Relaxed surfaces of Mg5SSe4 (Cmc21)

Miller indices refer to the conventional cell with roughly a = 21.0 Å, b = 7.3 Å, c = 6.7 Å. A slab's termination, or an adsorbate's site, needn't be the most stable one. Unless it was free, the lattice is the bulk crystal's, which may come from another functional.

A (100) slab (10 Mg, 2 S and 8 Se atoms), relaxed in r2SCAN with the first 4 atoms held:
20
Lattice="6.7362 0 0 0 7.2396 0 0 0 22.6765" pbc="T T F"
Se 0.803 2.403 11.439
Se 4.171 4.837 11.439
Mg 3.385 2.385 11.477
Mg 0.017 4.855 11.477
Se 0.748 2.277 7.041
Se 4.116 4.962 7.041
Mg 3.12 2.753 7.596
Mg 6.488 4.487 7.596
Mg 0.047 1.222 9.24
Mg 3.415 6.018 9.24
Se 4.191 1.235 9.329
Se 0.823 6.005 9.329
S 4.163 1.195 13.486
S 0.795 6.044 13.486
Mg 6.661 1.132 13.553
Mg 3.293 6.108 13.553
Mg 3.137 2.707 15.097
Mg 6.505 4.532 15.097
Se 0.742 2.305 15.659
Se 4.11 4.935 15.659

A (100) slab (10 Mg, 2 S and 8 Se atoms), relaxed in r2SCAN:
20
Lattice="6.7362 0 0 0 7.2396 0 0 0 22.6833" pbc="T T F"
Se 0.795 2.272 7.048
Se 4.163 4.968 7.048
Mg 3.187 2.733 7.537
Mg 6.555 4.506 7.537
Mg 0.106 1.24 9.276
Se 4.236 1.238 9.299
Se 0.868 6.001 9.299
Mg 3.474 6 9.276
S 0.852 2.42 11.342
Mg 3.332 2.511 11.342
Mg 6.7 4.729 11.342
S 4.22 4.819 11.342
Mg 0.106 1.24 13.408
Se 4.236 1.238 13.384
Se 0.868 6.001 13.384
Mg 3.474 6 13.408
Mg 3.187 2.733 15.147
Mg 6.555 4.506 15.147
Se 0.795 2.272 15.635
Se 4.163 4.968 15.635

A (110) slab (20 Mg, 4 S and 16 Se atoms), relaxed in r2SCAN:
40
Lattice="6.7362 0 0 0 11.0774 0 0 0 27.0366" pbc="T T F"
Se 4.135 10.949 7.026
Se 0.77 2.478 7.456
Mg 6.507 0.209 7.668
Mg 3.158 1.968 7.906
Se 4.142 7.109 8.315
Mg 3.37 9.449 8.947
Mg 6.497 7.391 8.958
S 0.837 9.559 9.032
Mg 0.067 3.192 9.785
Se 4.216 3.15 9.885
Mg 3.448 5.606 10.21
Se 0.863 5.584 10.327
S 4.22 10.274 11.181
Mg 6.697 10.31 11.231
Mg 3.447 1.487 11.697
Se 0.857 1.587 11.686
Se 4.241 6.366 12.557
Mg 0.074 6.321 12.665
Se 0.87 8.746 13.044
Mg 3.459 8.777 12.989
Mg 0.091 2.3 14.048
Se 4.238 2.331 13.992
Mg 3.442 4.756 14.372
Se 0.873 4.711 14.48
Mg 0.079 9.591 15.34
Se 4.226 9.491 15.35
Mg 3.329 0.768 15.805
S 0.852 0.803 15.855
Se 4.231 5.494 16.709
Mg 0.08 5.471 16.826
Se 0.848 7.927 17.152
Mg 3.435 7.886 17.252
S 4.205 1.519 18.004
Mg 0.002 1.628 18.09
Mg 3.129 3.686 18.079
Se 0.774 3.968 18.722
Mg 6.526 9.109 19.131
Mg 3.139 10.868 19.369
Se 4.138 8.6 19.581
Se 0.767 0.128 20.01

A (010) slab (30 Mg, 6 S and 24 Se atoms), relaxed in r2SCAN:
60
Lattice="6.7362 0 0 0 20.9385 0 0 0 22.942" pbc="T T F"
Se 4.122 4.16 7.015
Se 4.122 16.779 7.015
Se 4.119 8.432 7.095
Se 4.119 12.506 7.095
S 4.143 0 7.184
Mg 6.39 0 7.765
Mg 6.447 4.19 7.766
Mg 6.454 8.465 7.825
Mg 6.454 12.474 7.825
Mg 6.447 16.748 7.766
Mg 3.482 2.045 8.274
Mg 3.485 6.277 8.267
Mg 3.485 14.662 8.267
Mg 3.482 18.893 8.274
Mg 3.368 10.469 8.421
Se 0.873 2.075 8.516
Se 0.876 6.312 8.482
Se 0.876 14.626 8.482
Se 0.873 18.864 8.516
S 0.839 10.469 8.596
Se 4.262 2.066 10.798
Se 4.269 6.303 10.78
S 4.254 10.469 10.79
Se 4.269 14.636 10.78
Se 4.262 18.872 10.798
Mg 6.729 10.469 10.934
Mg 0.105 2.023 11.004
Mg 0.106 6.279 10.962
Mg 0.106 14.66 10.962
Mg 0.105 18.915 11.004
Mg 3.473 8.446 11.937
Mg 3.473 12.492 11.937
Mg 3.361 0 12.008
Mg 3.474 4.19 11.98
Mg 3.474 16.748 11.98
Se 0.894 8.403 12.144
Se 0.894 12.535 12.144
S 0.886 0 12.152
Se 0.901 4.167 12.162
Se 0.901 16.772 12.162
S 4.207 0 14.346
Se 4.241 8.395 14.426
Se 4.241 12.544 14.426
Mg 0 0 14.521
Se 4.244 4.157 14.46
Se 4.244 16.782 14.46
Mg 0.117 4.192 14.675
Mg 0.114 8.424 14.668
Mg 0.114 12.514 14.668
Mg 0.117 16.746 14.675
Mg 3.086 2.005 15.117
Mg 3.086 18.934 15.117
Mg 3.078 6.279 15.176
Mg 3.022 10.469 15.177
Mg 3.078 14.659 15.176
Se 0.75 2.037 15.847
S 0.775 10.469 15.758
Se 0.75 18.901 15.847
Se 0.754 6.31 15.927
Se 0.754 14.629 15.927

A (510) slab (30 Mg, 6 S and 24 Se atoms), relaxed in r2SCAN:
60
Lattice="6.7362 0 0 0 20.9089 0 0 0 22.9678" pbc="T T F"
Se 0.75 0.071 7.003
Se 0.756 16.727 6.984
Se 0.756 8.335 7.139
Se 0.737 12.485 7.056
S 0.784 4.251 7.265
Mg 3.082 0.064 7.729
Mg 3.085 12.502 7.723
Mg 3.08 16.724 7.735
Mg 3.021 4.301 7.893
Mg 3.084 8.284 7.894
Mg 0.118 18.846 8.232
Mg 0.118 2.174 8.285
Mg 0.114 14.628 8.261
Mg 6.728 6.246 8.359
Mg 0.124 10.432 8.426
Se 4.246 18.848 8.449
Se 4.243 2.173 8.499
Se 4.24 14.611 8.494
S 4.221 6.274 8.608
Se 4.231 10.428 8.595
Se 0.911 2.114 10.801
Se 0.9 6.322 10.834
S 0.878 10.483 10.836
Se 0.887 14.587 10.779
Se 0.907 18.808 10.75
Mg 3.482 18.813 10.93
Mg 3.484 2.112 10.985
Mg 3.486 6.308 10.988
Mg 3.343 10.534 11.038
Mg 3.468 14.554 10.979
Mg 6.711 12.483 11.93
Mg 0.114 4.205 12.038
Mg 0.1 8.464 11.989
Mg 0.118 16.709 11.98
Mg 0.115 20.906 11.983
S 4.246 12.534 12.131
Se 4.268 16.696 12.134
Se 4.275 4.209 12.217
Se 4.256 8.431 12.189
Se 4.279 20.903 12.167
Se 0.863 12.59 14.372
S 0.853 16.744 14.36
Se 0.878 4.169 14.519
Se 0.872 8.406 14.474
Mg 3.492 12.586 14.541
Se 0.875 20.845 14.469
Mg 3.36 16.772 14.609
Mg 3.486 4.172 14.735
Mg 3.482 8.39 14.707
Mg 3.486 20.843 14.683
Mg 6.452 14.733 15.074
Mg 6.39 18.717 15.074
Mg 6.45 2.045 15.239
Mg 6.448 6.294 15.233
Mg 6.453 10.515 15.245
S 4.152 18.767 15.702
Se 4.124 14.683 15.828
Se 4.105 10.532 15.911
Se 4.118 2.037 15.965
Se 4.124 6.291 15.984

A (530) slab (50 Mg, 10 S and 40 Se atoms), relaxed in r2SCAN:
100
Lattice="6.7362 0 0 0 36.2495 0 0 0 22.8358" pbc="T T F"
Se 4.163 6.012 7.026
Se 0.796 30.297 7.041
Se 0.792 1.311 7.064
Se 0.796 8.706 7.102
Se 0.792 15.745 7.095
Se 4.16 20.486 7.103
Se 4.165 27.579 7.054
Se 4.171 13.097 7.211
S 4.183 34.973 7.197
S 0.824 23.022 7.292
Mg 3.163 0.813 7.604
Mg 6.536 6.476 7.588
Mg 3.173 8.213 7.629
Mg 3.183 15.334 7.62
Mg 6.544 20.923 7.647
Mg 6.53 28.094 7.605
Mg 3.163 29.794 7.591
Mg 6.471 35.378 7.593
Mg 6.563 13.542 7.742
Mg 3.116 22.656 7.741
Se 0.867 4.865 9.242
Mg 3.461 4.859 9.178
Mg 3.474 26.472 9.239
Mg 0.098 31.402 9.224
Mg 3.466 33.853 9.207
Mg 0.1 2.388 9.268
Se 4.23 2.396 9.285
Mg 0.105 9.781 9.3
Mg 0.099 16.878 9.262
Se 4.24 16.861 9.346
Se 0.874 19.34 9.323
Mg 3.468 19.325 9.26
S 4.23 24.117 9.335
Mg 6.718 24.133 9.255
Se 0.873 26.552 9.31
Se 4.238 31.384 9.259
Se 0.868 33.869 9.288
Se 4.243 9.699 9.388
S 0.86 12.132 9.431
Mg 3.355 12.123 9.417
S 0.85 1.246 11.364
Mg 3.334 1.253 11.402
Se 4.232 5.986 11.395
Mg 0.079 6.055 11.371
Se 0.864 8.507 11.441
Mg 6.702 13.24 11.434
Se 0.853 15.674 11.443
Se 4.232 20.543 11.431
Mg 0.084 20.551 11.446
Se 0.861 23.016 11.441
Mg 3.455 23.01 11.391
Mg 0.087 27.733 11.445
Se 4.229 27.726 11.395
Se 0.864 30.199 11.405
Mg 3.452 30.192 11.39
Mg 0.081 35.14 11.385
Se 4.221 35.068 11.393
Mg 3.447 8.438 11.464
S 4.218 13.247 11.472
Mg 3.449 15.602 11.451
S 4.228 2.361 13.405
Mg 6.723 2.37 13.419
Se 0.875 4.794 13.448
Mg 3.473 4.711 13.535
Se 4.236 16.873 13.548
Se 4.241 24.19 13.526
S 0.862 26.625 13.501
Se 4.242 31.403 13.513
Se 0.872 33.882 13.49
Se 4.235 9.628 13.594
Se 0.862 12.097 13.551
Mg 3.468 12.105 13.567
Mg 0.098 16.89 13.629
Mg 3.466 19.34 13.612
Se 0.87 19.358 13.577
Mg 0.106 24.271 13.597
Mg 3.35 26.61 13.581
Mg 0.1 31.417 13.576
Mg 3.467 33.864 13.573
Mg 0.093 9.634 13.658
Mg 3.195 0.951 15.093
Mg 6.484 28.086 15.095
Mg 6.541 6.28 15.206
Mg 3.168 8.017 15.248
Mg 6.532 13.68 15.232
Mg 3.103 15.365 15.243
Mg 6.532 20.948 15.244
Mg 3.162 22.648 15.23
Mg 3.176 29.82 15.189
Mg 6.551 35.409 15.216
S 4.192 27.721 15.544
Se 0.803 1.396 15.625
S 0.815 15.77 15.639
Se 4.165 5.787 15.734
Se 0.792 30.257 15.732
Se 4.16 34.998 15.741
Se 0.795 8.481 15.81
Se 4.16 13.182 15.772
Se 4.164 20.445 15.795
Se 0.796 23.163 15.782

A (310) slab (30 Mg, 6 S and 24 Se atoms), relaxed in r2SCAN with the first 24 atoms held:
60
Lattice="6.7362 0 0 0 15.0842 0 0 0 29.1796" pbc="T T F"
Mg 0.015 1.176 11.951
Se 4.179 1.152 11.97
Se 0.803 7.581 12.225
Mg 3.385 7.595 12.185
Mg 0.015 5.244 12.948
Se 4.179 5.262 12.923
S 0.796 11.631 13.297
Mg 3.267 11.673 13.337
Se 4.171 9.333 13.914
Mg 0.017 9.373 13.899
Se 0.803 0.539 14.314
Mg 3.385 0.5 14.329
S 4.164 13.325 14.931
Mg 6.636 13.284 14.89
Se 0.811 4.611 15.304
Mg 3.383 4.629 15.28
Mg 0.017 2.278 16.043
Se 4.171 2.291 16.003
Se 0.811 8.72 16.257
Mg 3.383 8.696 16.276
Mg 0.015 6.388 16.976
Se 4.179 6.364 16.995
Se 0.803 12.793 17.249
Mg 3.385 12.807 17.209
Se 0.687 2.447 7.055
Mg 3.05 2.137 7.71
Se 4.081 14.963 7.805
Mg 6.455 0.483 8.229
S 0.716 6.463 8.237
Mg 0.046 4.221 8.781
Mg 2.976 6.336 8.773
Se 4.158 4.107 8.896
Se 0.7 10.472 9.126
Mg 3.074 10.283 9.724
Mg 6.685 8.13 9.798
S 4.158 8.124 9.903
Mg 3.377 14.502 10.195
Se 0.787 14.483 10.27
Mg 0.034 12.083 10.959
Se 4.166 12.172 10.985
Se 0.793 3.51 11.204
Mg 3.366 3.475 11.29
Mg 6.728 10.469 17.933
Se 4.153 10.462 18
S 0.788 1.76 18.31
Mg 3.27 1.869 18.404
Se 4.15 14.559 18.928
Mg 0.014 14.59 18.978
Mg 3.439 5.711 19.437
Se 0.81 5.751 19.354
Mg 6.367 3.513 19.485
S 4.095 3.452 20.001
Se 0.792 9.895 20.33
Mg 3.415 9.78 20.438
Mg 6.403 7.649 20.573
Mg 3.077 13.488 20.969
Se 4.048 7.445 21.192
Se 0.712 14.135 21.375
Mg 6.41 11.88 21.485
Se 4.057 11.551 22.165
